Relaxed structures: MgTl2SiSe4

Films of MgTl2SiSe4 with (100) faces were cut to different thicknesses. Each has the bulk's composition, and bare surfaces. Indices refer to the conventional cell of the ordered crystal (I-42m). The in-plane lattice was held at the bulk's, and all atoms relaxed.

The (100) surface of MgTl2SiSe4 (I-42m), 4.0 Å film, relaxed in HSE06 (VASP):
8
Lattice="8.14 0 0 0 6.5659 0 0 0 15.5894" pbc="T T F"
Se 2.731 1.413 6.574
Se 5.409 5.153 6.574
Tl 0 0 7.795
Si 4.07 0 7.795
Tl 0 3.283 7.795
Mg 4.07 3.283 7.795
Se 5.409 1.413 9.016
Se 2.731 5.153 9.016

The (100) surface of MgTl2SiSe4 (I-42m), 4.0 Å film, relaxed in PBEsol (VASP):
8
Lattice="7.9406 0 0 0 6.4946 0 0 0 15.5894" pbc="T T F"
Se 2.634 1.401 6.542
Se 5.307 5.094 6.542
Tl 0 0 7.795
Si 3.97 0 7.795
Tl 0 3.247 7.795
Mg 3.97 3.247 7.795
Se 5.307 1.401 9.047
Se 2.634 5.094 9.047

The (100) surface of MgTl2SiSe4 (I-42m), 4.0 Å film, relaxed in r2SCAN (VASP):
8
Lattice="8.1273 0 0 0 6.5397 0 0 0 15.5894" pbc="T T F"
Se 2.723 1.41 6.564
Se 5.404 5.129 6.564
Tl 0 0 7.795
Si 4.064 0 7.795
Tl 0 3.27 7.795
Mg 4.064 3.27 7.795
Se 5.404 1.41 9.025
Se 2.723 5.129 9.025

The (100) surface of MgTl2SiSe4 (I-42m), 4.0 Å film, relaxed in AM05 (SIESTA):
8
Lattice="8.0799 0 0 0 6.5917 0 0 0 15.5894" pbc="T T F"
Se 2.694 1.416 6.524
Se 5.386 5.176 6.524
Tl 0 0 7.795
Si 4.04 0 7.795
Tl 0 3.296 7.795
Mg 4.04 3.296 7.795
Se 5.386 1.416 9.065
Se 2.694 5.176 9.065

The (100) surface of MgTl2SiSe4 (I-42m), 7.9 Å film, relaxed in HSE06 (VASP):
16
Lattice="8.14 0 0 0 6.5659 0 0 0 19.5615" pbc="T T F"
Se 2.758 1.394 6.452
Se 5.383 5.172 6.452
Mg 4.07 3.283 7.627
Si 4.07 0 7.652
Tl 0 0 7.774
Tl 0 3.283 8.104
Se 5.337 1.415 8.989
Se 2.803 5.151 8.989
Se 1.267 1.868 10.573
Se 6.873 4.698 10.573
Tl 4.07 0 11.457
Tl 4.07 3.283 11.787
Mg 0 0 11.934
Si 0 3.283 11.909
Se 6.828 1.889 13.11
Se 1.312 4.677 13.11

The (100) surface of MgTl2SiSe4 (I-42m), 7.9 Å film, relaxed in PBEsol (VASP):
16
Lattice="7.9406 0 0 0 6.4946 0 0 0 19.5615" pbc="T T F"
Se 2.659 1.385 6.524
Se 5.282 5.109 6.524
Mg 3.97 3.247 7.74
Si 3.97 0 7.757
Tl 0 0 7.917
Tl 0 3.247 7.968
Se 5.257 1.403 9.11
Se 2.684 5.091 9.11
Se 1.287 1.844 10.451
Se 6.654 4.65 10.451
Tl 3.97 0 11.593
Tl 3.97 3.247 11.644
Mg 0 0 11.822
Si 0 3.247 11.804
Se 6.629 1.862 13.038
Se 1.311 4.633 13.038

The (100) surface of MgTl2SiSe4 (I-42m), 7.9 Å film, relaxed in r2SCAN (VASP):
16
Lattice="8.1273 0 0 0 6.5397 0 0 0 19.5615" pbc="T T F"
Se 2.745 1.388 6.467
Se 5.382 5.152 6.467
Mg 4.064 3.27 7.643
Si 4.064 0 7.677
Tl 0 0 7.844
Tl 0 3.27 8.04
Se 5.334 1.42 9.019
Se 2.793 5.12 9.019
Se 1.27 1.85 10.542
Se 6.857 4.69 10.542
Tl 4.064 0 11.522
Tl 4.064 3.27 11.717
Mg 0 0 11.919
Si 0 3.27 11.885
Se 6.809 1.882 13.095
Se 1.318 4.658 13.095

The (100) surface of MgTl2SiSe4 (I-42m), 7.9 Å film, relaxed in AM05 (SIESTA):
16
Lattice="8.0799 0 0 0 6.5917 0 0 0 19.5615" pbc="T T F"
Se 2.722 1.404 6.464
Se 5.358 5.188 6.464
Si 4.04 0 7.71
Mg 4.04 3.296 7.706
Tl 0 0 7.862
Tl 0 3.296 7.969
Se 5.342 1.417 9.076
Se 2.738 5.174 9.076
Se 1.302 1.879 10.486
Se 6.778 4.713 10.486
Tl 4.04 0 11.592
Tl 4.04 3.296 11.7
Mg 0 0 11.856
Si 0 3.296 11.852
Se 6.762 1.892 13.098
Se 1.318 4.7 13.098

The (100) surface of MgTl2SiSe4 (I-42m), 11.9 Å film, relaxed in HSE06 (VASP):
24
Lattice="8.14 0 0 0 6.5659 0 0 0 23.5337" pbc="T T F"
Se 2.768 1.394 6.476
Se 5.372 5.172 6.476
Tl 0 0 7.706
Si 4.07 0 7.702
Mg 4.07 3.283 7.665
Tl 0 3.283 7.934
Se 5.361 1.417 9.003
Se 2.779 5.149 9.003
Se 1.267 1.878 10.478
Se 6.873 4.688 10.478
Mg 0 0 11.767
Tl 4.07 0 11.767
Si 0 3.283 11.767
Tl 4.07 3.283 11.767
Se 6.873 1.878 13.055
Se 1.267 4.688 13.055
Se 2.779 1.417 14.531
Se 5.361 5.149 14.531
Tl 0 3.283 15.6
Tl 0 0 15.828
Si 4.07 0 15.832
Mg 4.07 3.283 15.869
Se 5.372 1.394 17.058
Se 2.768 5.172 17.058

The (100) surface of MgTl2SiSe4 (I-42m), 11.9 Å film, relaxed in PBEsol (VASP):
24
Lattice="7.9406 0 0 0 6.4946 0 0 0 23.5337" pbc="T T F"
Se 2.666 1.385 6.556
Se 5.274 5.11 6.556
Si 3.97 0 7.805
Mg 3.97 3.247 7.781
Tl 0 0 7.873
Tl 0 3.247 7.929
Se 5.28 1.409 9.124
Se 2.661 5.086 9.124
Se 1.282 1.853 10.455
Se 6.658 4.642 10.455
Mg 0 0 11.767
Tl 3.97 0 11.767
Si 0 3.247 11.767
Tl 3.97 3.247 11.767
Se 6.658 1.853 13.079
Se 1.282 4.642 13.079
Se 2.661 1.409 14.41
Se 5.28 5.086 14.41
Tl 0 3.247 15.604
Tl 0 0 15.661
Si 3.97 0 15.729
Mg 3.97 3.247 15.753
Se 5.274 1.385 16.977
Se 2.666 5.11 16.977

The (100) surface of MgTl2SiSe4 (I-42m), 11.9 Å film, relaxed in r2SCAN (VASP):
24
Lattice="8.1273 0 0 0 6.5397 0 0 0 23.5337" pbc="T T F"
Se 2.754 1.388 6.474
Se 5.373 5.151 6.474
Tl 0 0 7.749
Si 4.064 0 7.706
Mg 4.064 3.27 7.665
Tl 0 3.27 7.906
Se 5.358 1.421 9.013
Se 2.769 5.118 9.013
Se 1.273 1.865 10.471
Se 6.855 4.675 10.471
Mg 0 0 11.767
Tl 4.064 0 11.767
Si 0 3.27 11.767
Tl 4.064 3.27 11.767
Se 6.855 1.865 13.063
Se 1.273 4.675 13.063
Se 2.769 1.421 14.52
Se 5.358 5.118 14.52
Tl 0 3.27 15.628
Tl 0 0 15.784
Si 4.064 0 15.828
Mg 4.064 3.27 15.869
Se 5.373 1.388 17.06
Se 2.754 5.151 17.06

The (100) surface of MgTl2SiSe4 (I-42m), 11.9 Å film, relaxed in AM05 (SIESTA):
24
Lattice="8.0799 0 0 0 6.5917 0 0 0 23.5337" pbc="T T F"
Se 2.731 1.404 6.473
Se 5.349 5.188 6.473
Si 4.04 0 7.736
Mg 4.04 3.296 7.724
Tl 0 0 7.781
Tl 0 3.296 7.887
Se 5.364 1.42 9.069
Se 2.716 5.171 9.069
Se 1.296 1.885 10.448
Se 6.784 4.706 10.448
Mg 0 0 11.767
Tl 4.04 0 11.767
Si 0 3.296 11.767
Tl 4.04 3.296 11.767
Se 6.784 1.885 13.085
Se 1.296 4.706 13.085
Se 2.716 1.42 14.464
Se 5.364 5.171 14.464
Tl 0 3.296 15.646
Tl 0 0 15.753
Si 4.04 0 15.797
Mg 4.04 3.296 15.81
Se 5.349 1.404 17.061
Se 2.731 5.188 17.061
